Relaxed structures from a DFT study of gaseous InH3(NMe3); name: trihydrido(trimethylamine)indium

They can include metastable forms and fragments. An ion may have rearranged or come apart. Learned potentials proposed many of the starting structures.

The neutral form of InH3(NMe3) (3 C, 12 H, 1 In and 1 N atoms, singlet), relaxed in ωB97X-D3(BJ):
17
pbc="F F F"
In -1.698 0.657 1.116
H -1.436 -0.347 2.512
H -2.908 0.177 -0.036
H -1.256 2.336 1.206
C 1.371 0.236 0.674
N 0.167 -0.065 -0.11
C 0.181 0.66 -1.387
C 0.036 -1.51 -0.331
H 1.424 1.318 0.862
H 1.317 -0.284 1.641
H 2.285 -0.085 0.14
H 1.045 0.356 -2.008
H -0.749 0.451 -1.935
H 0.237 1.74 -1.193
H 0.893 -1.905 -0.908
H -0.015 -2.025 0.639
H -0.893 -1.712 -0.882

The cation of InH3(NMe3) (3 C, 12 H, 1 In and 1 N atoms, charge +1, doublet), relaxed in ωB97X-D3(BJ):
17
pbc="F F F"
In 0.606 0.33 -1.94
H 0.255 -1.105 -2.747
H 1.095 1.942 -1.952
H 2.849 -0.426 -1.419
C -0.103 -1.432 0.504
N -0.16 0.005 0.145
C 0.619 0.811 1.114
C -1.569 0.467 0.114
H 0.942 -1.774 0.505
H -0.672 -2.021 -0.229
H -0.531 -1.593 1.507
H 1.666 0.474 1.121
H 0.585 1.871 0.827
H 0.203 0.698 2.128
H -1.606 1.531 -0.165
H -2.037 0.348 1.104
H -2.141 -0.127 -0.615

The anion of InH3(NMe3) (3 C, 12 H, 1 In and 1 N atoms, charge -1, doublet), relaxed in ωB97X-D3(BJ):
17
pbc="F F F"
In -1.848 2.289 2.109
H -3.128 3.514 2.314
H -2.546 0.689 1.718
H -0.69 2.764 0.836
C 0.774 -0.614 0.838
N 0.415 -1.146 -0.47
C -0.531 -0.267 -1.145
C 1.59 -1.375 -1.285
H -0.132 -0.448 1.438
H 1.424 -1.332 1.366
H 1.306 0.36 0.768
H -0.092 0.727 -1.38
H -0.867 -0.735 -2.086
H -1.404 -0.092 -0.499
H 2.157 -0.438 -1.495
H 2.272 -2.077 -0.777
H 1.3 -1.819 -2.252
